Relaxed structures: Im-3m Li(100) on Fm-3m Rh2P(100)

5 cells of Li(100) on 4 of Rh2P(100), with [012] along [011]; the film is strained by +0.1% and +0.1% in the plane and +0.0% along its normal. The learned potential PET-MAD placed the film on the substrate, for up to three pairs of terminations. DFT then relaxed up to 6 Å on each side of the interface, with the rest of the substrate held and the rest of the film rigid, and the same atoms of each slab alone.

The interface (Li35P20Rh40), relaxed in r2SCAN+rVV10:
95
Lattice="7.7754 0 0 0 7.7754 0 0 0 38.4" pbc="T T F"
P 1.945 1.945 7.666
P 5.832 1.945 7.666
P 1.945 5.833 7.666
P 5.832 5.833 7.666
Rh 1.946 0.001 8.874
Rh 5.834 0.001 8.874
Rh 0.001 1.944 8.874
Rh 3.889 1.944 8.874
Rh 1.946 3.889 8.874
Rh 5.834 3.889 8.874
Rh 0.001 5.831 8.874
Rh 3.889 5.831 8.874
P 0.001 0 10.259
P 3.888 0 10.259
P 0.001 3.888 10.259
P 3.888 3.888 10.259
Rh 0 1.943 11.622
Rh 3.888 1.943 11.622
Rh 1.943 3.887 11.622
Rh 5.831 3.887 11.622
Rh 0 5.83 11.622
Rh 3.888 5.83 11.622
Rh 1.943 7.774 11.622
Rh 5.831 7.774 11.622
P 1.944 1.944 12.984
P 5.832 1.944 12.984
P 1.944 5.832 12.984
P 5.832 5.832 12.984
Rh 1.944 0 14.359
Rh 5.832 0 14.359
Rh 0 1.944 14.359
Rh 3.888 1.944 14.359
Rh 1.944 3.888 14.359
Rh 5.832 3.888 14.359
Rh 0 5.832 14.359
Rh 3.888 5.832 14.359
P 3.89 0.001 15.721
P 7.768 0.002 15.703
P 0.003 3.89 15.723
P 3.888 3.889 15.738
Rh 1.854 0.006 17.044
Rh 5.916 0.003 17.068
Rh 3.889 1.87 17.117
Rh 7.774 2.029 17.09
Rh 2.016 3.893 17.128
Rh 5.764 3.896 17.125
Rh 7.774 5.757 17.085
Rh 3.891 5.914 17.131
P 1.926 1.954 18.524
P 5.841 1.979 18.512
P 1.939 5.847 18.516
P 5.849 5.825 18.524
Rh 2.854 0.022 19.455
Rh 5.309 0.033 19.645
Rh 0.003 1.377 19.704
Rh 3.859 2.692 19.706
Rh 0.02 6.507 19.661
Rh 1.307 3.915 19.781
Rh 6.392 3.883 19.802
Rh 3.879 5.172 19.77
Li 5.795 5.973 21.103
Li 2.013 6.246 21.144
Li 2.162 1.458 21.256
Li 5.458 1.789 21.343
Li 0.015 2.738 21.777
Li 2.664 3.795 21.848
Li 7.32 0.078 21.896
Li 0.101 5.146 22.008
Li 3.976 7.364 22.021
Li 5.09 4.069 22.207
Li 1.286 0.442 24.116
Li 4.247 1.919 24.14
Li 2.712 5.253 24.221
Li 5.875 6.598 24.233
Li 7.349 3.517 24.371
Li 6.619 1.22 25.935
Li 1.954 2.775 25.935
Li 5.064 4.33 25.935
Li 0.399 5.885 25.935
Li 3.509 7.44 25.935
Li 1.174 0.446 27.619
Li 4.284 2.001 27.619
Li 7.394 3.556 27.619
Li 2.729 5.111 27.619
Li 5.839 6.666 27.619
Li 6.616 1.229 29.292
Li 1.951 2.784 29.292
Li 5.061 4.339 29.292
Li 0.396 5.894 29.292
Li 3.506 7.449 29.292
Li 1.17 0.453 31.138
Li 4.28 2.008 31.138
Li 7.39 3.564 31.138
Li 2.725 5.119 31.138
Li 5.835 6.674 31.138

The strained slab of Im-3m Li(100) alone (Li35), relaxed in r2SCAN+rVV10:
35
Lattice="7.7754 0 0 0 7.7754 0 0 0 24" pbc="T T F"
Li 1.078 0.46 6.487
Li 4.188 2.016 6.482
Li 7.301 3.571 6.483
Li 2.635 5.128 6.485
Li 5.745 6.681 6.486
Li 6.521 1.238 8.472
Li 1.858 2.792 8.472
Li 4.968 4.345 8.471
Li 0.302 5.9 8.472
Li 3.413 7.458 8.472
Li 1.08 0.457 10.315
Li 4.191 2.012 10.318
Li 7.302 3.567 10.317
Li 2.637 5.123 10.316
Li 5.746 6.677 10.316
Li 6.525 1.233 11.997
Li 1.859 2.788 11.997
Li 4.97 4.343 11.997
Li 0.304 5.898 11.997
Li 3.414 7.453 11.997
Li 1.08 0.458 13.68
Li 4.19 2.014 13.68
Li 7.3 3.569 13.68
Li 2.635 5.124 13.68
Li 5.745 6.679 13.68
Li 6.522 1.242 15.354
Li 1.857 2.797 15.354
Li 4.967 4.352 15.354
Li 0.302 5.907 15.354
Li 3.412 7.462 15.354
Li 1.076 0.466 17.2
Li 4.186 2.021 17.2
Li 7.296 3.576 17.2
Li 2.631 5.131 17.2
Li 5.741 6.686 17.2

The interface (Li35P20Rh40), relaxed in r2SCAN+rVV10:
95
Lattice="7.7754 0 0 0 7.7754 0 0 0 38.4" pbc="T T F"
Rh 1.949 0.002 7.64
Rh 5.837 0.002 7.64
Rh 0.004 1.946 7.64
Rh 3.892 1.946 7.64
Rh 1.949 3.89 7.64
Rh 5.837 3.89 7.64
Rh 0.004 5.834 7.64
Rh 3.892 5.834 7.64
P 0.004 0.004 8.875
P 3.891 0.004 8.875
P 0.004 3.892 8.875
P 3.891 3.892 8.875
Rh 1.944 0 10.284
Rh 5.832 0 10.284
Rh 0 1.944 10.284
Rh 3.888 1.944 10.284
Rh 1.944 3.888 10.284
Rh 5.832 3.888 10.284
Rh 0 5.832 10.284
Rh 3.888 5.832 10.284
P 1.944 1.945 11.634
P 5.832 1.945 11.634
P 1.944 5.832 11.634
P 5.832 5.832 11.634
Rh 1.944 0 13.004
Rh 5.832 0 13.004
Rh 0 1.944 13.004
Rh 3.888 1.944 13.004
Rh 1.944 3.888 13.004
Rh 5.832 3.888 13.004
Rh 0 5.832 13.004
Rh 3.888 5.832 13.004
P 0 0 14.378
P 3.888 0 14.378
P 0 3.888 14.378
P 3.888 3.888 14.378
Rh 1.942 0 15.723
Rh 5.829 0 15.729
Rh 3.882 1.944 15.746
Rh 7.772 1.947 15.732
Rh 5.825 3.887 15.749
Rh 7.775 5.829 15.722
Rh 1.946 3.893 15.763
Rh 3.887 5.832 15.765
P 5.814 1.948 17.075
P 1.939 1.964 17.074
P 1.957 5.827 17.086
P 5.822 5.821 17.076
Rh 1.96 0.011 18.463
Rh 3.874 1.928 18.543
Rh 7.761 1.969 18.491
Rh 0.004 5.829 18.464
Rh 5.802 7.76 18.481
Rh 1.929 3.893 18.606
Rh 5.834 3.891 18.558
Rh 3.881 5.812 18.621
P 7.769 0.028 19.7
P 3.906 3.818 19.849
P 7.751 3.914 19.859
P 3.876 7.757 19.883
Li 5.825 1.772 20.306
Li 1.786 1.8 20.383
Li 1.715 6.239 20.415
Li 6.209 6.008 20.464
Li 3.858 5.481 21.5
Li 6.27 3.699 21.982
Li 1.135 4.314 22.039
Li 3.628 2.619 22.078
Li 7.675 0.499 22.163
Li 4.599 0.002 22.263
Li 2.244 7.37 23.8
Li 6.841 5.991 23.875
Li 0.911 2.649 24.131
Li 3.897 4.544 24.13
Li 5.637 1.564 24.174
Li 0.042 0.544 25.756
Li 3.152 2.099 25.756
Li 6.262 3.654 25.756
Li 1.597 5.209 25.756
Li 4.707 6.764 25.756
Li 5.482 1.324 27.439
Li 0.817 2.879 27.439
Li 3.927 4.435 27.439
Li 7.037 5.989 27.439
Li 2.372 7.545 27.439
Li 0.039 0.553 29.112
Li 3.149 2.108 29.112
Li 6.259 3.663 29.112
Li 1.594 5.218 29.112
Li 4.704 6.773 29.112
Li 5.478 1.332 30.959
Li 0.813 2.887 30.959
Li 3.923 4.442 30.959
Li 7.033 5.997 30.959
Li 2.368 7.552 30.959
